Relaxed structures: amorphous Si51Al25Y24 oxide

A learned potential made each cell by melting and quenching, and DFT then relaxed it at 0 K.

A cell of the glass, with its volume free (Al9O65Si19Y9), relaxed in r2SCAN+rVV10:
102
Lattice="11.0607 0 0 0 11.0607 0 0 0 11.0607" pbc="T T T"
O 5.653 0.014 0.138
O 2.393 0.393 0.132
Si 1.355 1.525 0.517
O 5.187 3.689 0.459
O 9.575 4.034 0.66
O 4.415 8.651 0.682
Si 5.759 9.541 0.661
Y 2.253 8.102 0.783
O 2 3.002 0.863
O 6.22 6.055 1.213
O 0.324 9.683 1.232
Si 5.969 4.515 1.632
O 8.867 10.712 1.727
O 7.296 3.711 1.959
Si 9.976 9.544 2.041
O 9.335 8.118 2.063
O 1.064 1.185 2.165
Si 9.562 4.424 2.193
O 6.452 9.629 2.165
O 1.362 7.049 2.431
O 0.129 4.61 2.495
Y 7.447 7.359 2.543
Al 1.137 10.528 2.567
Al 1.676 2.864 2.678
Si 7.557 10.721 2.748
O 2.575 9.596 2.775
O 2.469 4.615 2.88
O 7.03 1.132 2.982
O 5.095 4.509 3.015
O 8.82 5.596 3.025
O 9.371 2.987 3.139
Si 1.185 5.677 3.152
Al 7.532 2.72 3.344
O 3.329 2.435 3.498
O 10.721 10.104 3.563
Si 3.762 4.015 3.694
O 4.554 8.129 3.923
O 8.079 9.995 4.089
O 0.792 2.747 4.239
Si 3.427 9.33 4.158
Si 10.261 2.706 4.524
O 6.815 6.919 4.631
O 3.914 10.797 4.63
O 7.333 3.647 4.826
O 1.012 5.744 4.758
Al 9.515 10.585 4.857
O 9.662 1.293 5.019
Al 3.848 1.409 4.956
O 5.391 2.072 5.199
O 3.499 4.44 5.206
Si 5.472 7.62 5.242
O 2.494 8.809 5.369
Y 8.62 5.691 5.467
O 10.036 3.853 5.623
O 9.748 7.622 5.834
Si 6.428 2.967 6.037
Y 0.903 7.513 6.075
O 5.619 8.928 6.126
O 2.754 1.934 6.243
O 4.626 6.526 6.183
Y 1.224 4.034 6.29
Si 4.219 5.003 6.614
O 9.465 10.369 6.579
O 5.531 4.096 6.808
O 7.39 2.137 6.999
Al 9.433 8.713 7.207
O 0.436 2.073 7.283
Y 9.293 1.432 7.402
O 8.022 5.004 7.367
Y 3.938 9.236 7.389
Si 1.914 1.43 7.544
O 0.283 5.745 7.511
O 2.944 4.78 7.59
O 2.341 7.748 7.826
O 2.038 10.885 7.779
O 0.01 8.73 7.913
O 8.219 8.269 8.277
Si 8.456 4.583 8.82
O 5.312 8.258 8.789
Si 1.243 8.319 8.862
O 6.958 10.779 8.925
O 2.471 1.95 9.01
O 9.328 3.165 8.972
O 4.341 10.954 8.968
Si 11.025 5.811 9.097
Al 6.916 8.991 9.052
O 4.844 4.739 9.321
O 9.449 5.731 9.442
Al 2.647 0.03 9.51
O 5.775 2.103 9.529
Si 5.718 0.478 9.618
O 0.591 4.452 9.795
O 0.644 7.119 9.838
O 7.263 4.362 9.913
O 2.018 9.337 9.852
Si 5.826 3.647 9.976
Y 2.802 4.256 10.022
Al 10.398 3.292 10.398
Y 5.118 6.827 10.375
O 0.016 1.722 10.721
O 3.11 6.26 10.905
O 6.82 8.636 10.858

A cell of the glass, with its volume free (Al9O65Si19Y9), relaxed in r2SCAN+rVV10:
102
Lattice="11.0815 0 0 0 11.0815 0 0 0 11.0815" pbc="T T T"
Si 6.783 8.15 0.214
Si 9.807 8.396 0.211
O 2.818 8.686 0.158
O 10.222 6.807 0.27
O 2.304 1.006 0.434
Al 4.995 5.787 0.358
O 8.907 3.892 0.735
O 2.373 3.997 0.659
O 6.506 6.679 0.831
Y 4.028 10.691 0.757
Si 5.965 2.732 1.032
Si 10.591 3.94 1.017
O 5.579 4.312 1.117
O 6.449 9.433 1.192
O 4.756 1.739 1.305
O 0.14 2.478 1.341
Al 1.966 2.446 1.398
O 3.766 6.499 1.417
Si 2.852 7.883 1.572
O 9.959 8.999 1.679
Y 10.167 0.193 2.04
O 11.039 4.966 2.166
O 1.531 7.267 2.262
O 6.866 2.7 2.413
Y 2.234 5.075 2.533
O 3.596 9.025 2.474
O 7.919 0.338 2.577
Si 6.82 10.261 2.578
Y 7.154 4.988 2.676
O 2.653 2.876 2.971
O 5.359 10.877 2.952
O 0.882 10.797 3.065
O 8.313 6.826 3.212
Y 10.547 7.035 3.262
Y 4.585 2.093 3.637
O 9.683 1.748 3.689
Al 7.895 2.017 3.713
O 7.194 9.167 3.679
O 5.889 6.75 3.766
Al 4.152 9.899 3.869
O 3.219 0.336 4.05
O 5.277 4.324 3.963
Si 7.261 7.639 4.143
O 8.225 3.846 4.303
Si 1.637 0.078 4.415
O 3.219 5.877 4.496
Si 4.868 5.748 4.587
O 10.316 5.465 4.826
O 6.601 1.617 4.88
O 0.004 8.179 4.952
O 0.931 1.369 5.11
Si 10.41 1.619 5.161
O 4.62 9.003 5.225
Si 9.355 4.36 5.422
O 1.84 9.956 5.508
O 7.562 7.623 5.682
O 9.672 0.332 5.782
O 10.127 3.002 5.946
Si 1.041 8.63 6.046
O 4.965 6.12 6.172
Al 3.084 6.156 6.306
O 4.888 0.469 6.47
Si 6.124 1.536 6.489
O 2.142 7.551 6.6
Al 4.7 9.846 6.692
O 8.557 4.829 6.814
O 5.659 2.998 6.953
Al 8.735 0.057 7.175
Al 7.473 8.201 7.275
O 7.338 0.967 7.376
O 3.115 4.958 7.537
O 0.443 9.04 7.519
O 8.757 9.355 7.593
O 6.198 9.359 7.722
Y 5.362 4.813 7.933
Si 8.463 5.538 8.25
O 7.345 6.705 8.182
O 3.923 9.111 8.183
O 9.965 0.225 8.48
Al 10.233 9.548 8.504
O 9.88 6.071 8.809
Si 5.258 9.408 9.109
Y 1.991 8.589 9.163
O 3.088 2.299 9.314
O 2.068 10.729 9.346
O 7.729 4.547 9.371
O 9.218 2.482 9.526
O 0.612 1.848 9.63
Y 2.43 4.341 9.561
O 1.286 6.465 9.641
Si 2.098 1.158 9.825
Si 10.213 1.226 9.763
O 4.464 5.31 9.874
O 10.72 8.928 10.043
O 5.125 10.691 10.017
Si 10.895 6.025 10.087
O 5.71 8.172 10.064
Si 8.203 3.35 10.385
O 11.048 4.472 10.582
O 8.268 8.408 10.728
O 6.883 2.512 10.802
O 9.848 0.388 11.048

A cell of the glass, with its volume free (Al10O65Si19Y8), relaxed in r2SCAN+rVV10:
102
Lattice="11.0657 0 0 0 11.0657 0 0 0 11.0657" pbc="T T T"
O 10.233 3.1 0.113
Si 10.614 9.756 0.165
O 10.314 0.356 0.279
Si 5.589 7.197 0.483
O 5.468 1.523 0.586
Al 5.501 3.259 0.631
O 7.046 7.877 0.836
Y 1.771 7.845 0.928
O 4.438 8.275 0.964
Si 8.915 0.79 1.11
O 7.158 3.912 1.061
Al 6.89 9.591 1.206
O 5.238 5.875 1.328
O 10.769 8.801 1.431
O 8.285 10.518 1.633
Si 10.218 3.26 1.748
O 2.608 5.519 1.659
Y 9.319 7.055 1.722
O 4.342 3.567 1.872
O 0.314 6.313 2.029
O 9.455 1.865 2.208
O 0.644 3.641 2.23
Si 4.114 5.097 2.187
O 9.27 4.425 2.371
Si 7.621 4.576 2.473
Si 1.253 5.13 2.556
Al 4.302 8.948 2.676
O 5.979 9.638 2.663
O 7.527 6.143 2.759
O 2.623 8.309 2.842
O 3.612 10.517 3.338
O 6.817 3.792 3.608
O 4.242 5.517 3.741
O 9.192 8.118 3.655
O 1.714 5.083 4.112
O 0.578 9.453 4.146
Al 2.254 9.604 4.065
O 9.406 10.676 4.115
Y 7.104 7.659 4.418
O 4.863 8.262 4.409
Si 10.078 9.269 4.433
Y 5.469 10.903 4.462
O 7.364 1.47 4.552
Al 9.064 1.078 4.839
O 4.922 2.144 4.763
Si 6.424 2.778 4.781
O 10.454 2.113 4.897
Si 3.09 5.472 4.914
O 7.096 9.62 5.316
O 2.138 1.948 5.414
O 2.954 6.901 5.622
O 3.011 9.522 5.713
Si 3.939 8.187 5.789
Si 0.633 2.127 5.916
Al 3.636 2.669 5.9
O 7.22 6.145 5.869
O 3.579 4.403 6.011
O 9.98 8.816 6.016
O 6.604 3.551 6.185
O 9.085 4.241 6.386
O 11.036 6.041 6.534
Si 7.582 4.807 6.636
O 8.744 0.565 6.657
O 5.829 0.178 6.817
O 0.514 3.462 6.839
Al 7.402 10.409 6.783
O 0.34 0.817 6.933
Al 10.886 7.694 6.935
Si 10.505 4.638 7.082
O 4.845 8.077 7.115
O 4.232 2.245 7.5
Si 9.985 0.677 7.722
O 1.295 8.168 7.774
Si 5.011 0.947 8.014
O 7.237 4.951 8.219
O 7.672 9.432 8.248
O 9.763 7.622 8.448
O 10.19 10.265 8.411
Y 4.913 5.091 8.512
O 2.963 5.97 8.549
O 10.173 4.779 8.687
Y 1.838 10.458 8.688
O 4.04 10.884 8.672
O 9.703 1.799 8.837
Si 2.091 7.25 8.902
Si 9.131 9.082 8.856
O 6.23 1.274 9.063
Y 5.105 8.91 9.055
O 1.293 1.197 9.594
Al 10.319 6.273 9.593
O 3.01 8.409 9.616
Y 8.15 4.083 10.017
O 0.897 6.782 10.003
O 5.518 6.913 9.954
O 5.624 3.909 10.089
Al 10.894 1.791 10.159
O 9.262 9.151 10.473
O 0.963 9.607 10.524
Si 6.43 0.832 10.606
O 6.315 10.276 10.726
O 9.14 5.933 10.816
O 7.955 1.409 10.992

A cell of the glass, with its volume free (Al9O65Si19Y9), relaxed in r2SCAN+rVV10:
102
Lattice="10.9413 0 0 0 10.9413 0 0 0 10.9413" pbc="T T T"
O 6.25 2.233 0.266
Al 7.138 5.309 0.321
O 1.292 1.944 0.386
Si 9.24 3.063 0.614
O 4.834 7.259 0.627
O 1.138 9.475 0.609
Y 2.986 0.483 0.681
O 8.264 6.584 0.841
O 0.299 6.845 0.827
O 6.506 10.265 0.794
O 10.56 4.034 0.94
O 5.493 4.796 0.883
O 3.805 2.636 1.214
O 8.204 4.195 1.174
O 9.154 1.633 1.295
Si 5.362 3.109 1.289
Al 9.691 5.582 1.393
Y 1.808 3.798 1.506
Y 8.152 8.605 1.493
O 3.054 5.476 1.648
Si 4.545 6.013 1.7
Si 0.611 8.367 1.666
Si 5.885 10.385 2.311
O 10.158 8.682 2.428
O 4.275 10.746 2.493
O 6.072 3.247 2.718
Al 8.338 1.181 2.763
O 1.775 8.053 2.754
O 6.303 8.941 2.861
O 6.739 0.626 2.957
O 9.942 5.614 3.081
O 5.213 6.308 3.09
O 9.412 0.155 3.678
O 8.494 2.678 3.699
O 1.39 2.899 3.757
O 8.266 7.489 3.949
O 3.88 2.166 3.967
Si 7.08 3.498 3.958
O 7.5 5.06 4.133
Al 3.943 0.451 4.187
Si 8.849 5.986 4.201
Si 2.069 8.001 4.351
Y 10.5 1.927 4.567
Y 5.789 7.704 4.557
Si 2.758 3.02 4.686
O 3.594 8.285 4.707
Y 9.503 9.228 4.702
O 2.96 4.62 4.879
O 2.386 0.174 4.952
O 1.451 6.647 5.016
O 0.898 9.046 5.008
O 5.223 10.783 5.146
O 6.354 2.972 5.244
O 7.428 9.34 5.519
O 9.547 5.862 5.642
Si 1.323 10.376 5.913
O 10.854 0.255 6.042
Si 2.191 5.583 5.953
Si 6.503 10.517 6.064
O 2.742 2.588 6.296
O 9.955 2.948 6.301
O 7.311 0.863 6.595
Al 10.16 4.649 6.689
Al 6.388 2.444 6.849
O 1.043 4.826 6.939
O 3.237 6.151 6.997
O 5.806 7.088 7.083
O 5.067 4.045 7.172
Si 3.862 2.96 7.446
O 5.69 9.781 7.361
O 1.864 9.915 7.362
O 4.842 1.642 7.55
Al 4.774 5.713 7.652
Y 9.308 1.308 7.881
O 7.643 3.019 7.903
O 9.344 9.874 8.017
Si 5.912 8.342 8.11
O 9.562 4.865 8.287
Y 3.766 10.702 8.251
Al 1.449 4.097 8.596
O 0.554 2.611 8.722
O 3.056 3.426 8.726
Si 8.32 4.086 8.915
O 7.247 8.422 8.979
O 4.581 8.476 9.114
O 0.221 7.378 9.151
Y 0.324 9.508 9.324
Si 8.301 9.665 9.251
O 7.505 0.168 9.364
O 4.593 5.919 9.352
O 2.026 0.368 9.546
O 7.241 5.047 9.581
O 10.432 0.607 9.696
Si 0.826 1.476 9.838
O 8.984 2.965 9.953
O 1.337 5.056 10.055
Si 4.096 7.218 10.108
O 4.575 0.261 10.184
Si 1.075 6.633 10.243
O 2.517 7.421 10.322
Al 6.27 0.615 10.536
O 9.126 9.243 10.57
